Relaxed structures: P-6m2 MoP(0001) on P-4m2 Si3Ge(110) [diamond structure (100)]

10 cells of MoP(0001) on 3 of Si3Ge(110), with [10-10] along [001]; the film is strained by +1.6% and −1.7% in the plane and +0.2% along its normal. The learned potential PET-MAD placed the film on the substrate, for up to three pairs of terminations. DFT then relaxed up to 6 Å on each side of the interface, with the rest of the substrate held and the rest of the film rigid, and the same atoms of each slab alone.

The strained slab of P-6m2 MoP(0001) alone (40 Mo and 40 P atoms), relaxed in r2SCAN+rVV10:
80
Lattice="0 5.496 0 -16.4109 0 0 0 0 25.6" pbc="T T F"
Mo -13.412 1.365 7.306
Mo -10.13 1.365 7.306
Mo -6.848 1.365 7.306
Mo -3.565 1.365 7.306
Mo -0.284 1.365 7.306
Mo -15.053 4.113 7.306
Mo -11.77 4.113 7.306
Mo -8.49 4.112 7.306
Mo -5.206 4.113 7.306
Mo -1.925 4.113 7.306
P -5.206 2.25 8.699
P -15.053 2.25 8.699
P -11.771 2.25 8.7
P -8.489 2.25 8.7
P -1.924 2.251 8.7
P -13.412 4.998 8.699
P -10.13 4.998 8.699
P -6.848 4.998 8.698
P -3.566 4.998 8.7
P -0.283 4.998 8.699
Mo -13.412 1.354 10.377
Mo -10.13 1.354 10.377
Mo -6.848 1.354 10.377
Mo -3.566 1.354 10.377
Mo -0.283 1.354 10.377
Mo -15.053 4.102 10.377
Mo -11.771 4.102 10.377
Mo -8.489 4.102 10.377
Mo -5.207 4.102 10.377
Mo -1.924 4.102 10.377
P -15.053 2.252 11.953
P -11.771 2.252 11.953
P -8.489 2.252 11.953
P -5.207 2.252 11.953
P -1.924 2.252 11.953
P -13.412 5 11.953
P -10.13 5 11.953
P -6.848 5 11.953
P -3.566 5 11.953
P -0.283 5 11.953
Mo -13.412 1.357 13.556
Mo -10.13 1.357 13.556
Mo -6.848 1.357 13.556
Mo -3.566 1.357 13.556
Mo -0.283 1.357 13.556
Mo -15.053 4.105 13.556
Mo -11.771 4.105 13.556
Mo -8.489 4.105 13.556
Mo -5.207 4.105 13.556
Mo -1.925 4.105 13.556
P -15.055 2.26 15.153
P -11.773 2.26 15.153
P -8.491 2.26 15.153
P -5.208 2.26 15.153
P -1.926 2.26 15.153
P -13.414 5.008 15.153
P -10.131 5.008 15.153
P -6.849 5.008 15.153
P -3.567 5.008 15.153
P -0.285 5.008 15.153
Mo -13.412 1.358 16.74
Mo -10.13 1.358 16.74
Mo -6.848 1.358 16.74
Mo -3.566 1.358 16.74
Mo -0.284 1.358 16.74
Mo -15.053 4.106 16.74
Mo -11.771 4.106 16.74
Mo -8.489 4.106 16.74
Mo -5.207 4.106 16.74
Mo -1.925 4.106 16.74
P -15.052 2.258 18.331
P -11.77 2.258 18.331
P -8.488 2.258 18.331
P -5.205 2.258 18.331
P -1.923 2.258 18.331
P -13.411 5.006 18.331
P -10.129 5.006 18.331
P -6.846 5.006 18.331
P -3.564 5.006 18.331
P -0.282 5.006 18.331
